Relaxed crystal structures

BaMn15S16 (Cm), relaxed in r2SCAN:
{"group": "Cm", "cell": {"a": 13.858, "b": 15.905, "c": 9.492, "beta": 137.16}, "sites": [["Ba", "2a", -0.0169, 0, -0.0317], ["Mn", "4b", -0.0021, 0.2511, 0.0028], ["Mn", "2a", 0.5196, 0, 0.0268], ["Mn", "4b", 0.2559, 0.1267, -0.002], ["Mn", "4b", 0.238, 0.3655, -0.0025], ["S", "2a", 0.2122, 0, 0.4332], ["S", "4b", 0.185, 0.2453, 0.3738], ["S", "2a", 0.7029, 0, 0.4088], ["S", "4b", 0.4263, 0.1229, 0.37], ["S", "4b", 0.4364, 0.3707, 0.3704], ["Mn", "2a", 0.4244, 0, 0.5204], ["Mn", "4b", 0.412, 0.2495, 0.4969], ["Mn", "2a", 0.9117, 0, 0.4763], ["Mn", "4b", 0.1742, 0.1261, 0.5225], ["Mn", "4b", 0.1469, 0.3689, 0.4764], ["S", "2a", 0.1246, 0, 0.8416], ["S", "4b", 0.0935, 0.2414, 0.8712], ["S", "2a", 0.6185, 0, 0.8961], ["S", "4b", 0.8118, 0.1525, 0.84], ["S", "4b", 0.8715, 0.3786, 0.8968]]}

KMn15S15Cl (Cm), relaxed in r2SCAN:
{"group": "Cm", "cell": {"a": 13.918, "b": 15.824, "c": 9.534, "beta": 137.5}, "sites": [["K", "2a", -0.0064, 0, -0.0371], ["Mn", "4b", -0.0025, 0.249, 0.0023], ["Mn", "2a", 0.5149, 0, 0.0209], ["Mn", "4b", 0.2649, 0.1364, 0.004], ["Mn", "4b", 0.242, 0.3676, -0.0023], ["S", "2a", 0.2083, 0, 0.4208], ["S", "4b", 0.1863, 0.2478, 0.3745], ["S", "2a", 0.6996, 0, 0.4012], ["S", "4b", 0.4285, 0.1221, 0.3697], ["S", "4b", 0.4391, 0.3698, 0.3738], ["Mn", "2a", 0.4222, 0, 0.5191], ["Mn", "4b", 0.4117, 0.2483, 0.4962], ["Mn", "2a", 0.8905, 0, 0.4387], ["Mn", "4b", 0.1724, 0.1251, 0.5111], ["Mn", "4b", 0.1547, 0.3702, 0.4892], ["Cl", "2a", 0.1275, 0, 0.8337], ["S", "4b", 0.0937, 0.2433, 0.8711], ["S", "2a", 0.6169, 0, 0.8975], ["S", "4b", 0.8199, 0.1468, 0.8499], ["S", "4b", 0.8672, 0.3776, 0.8881]]}
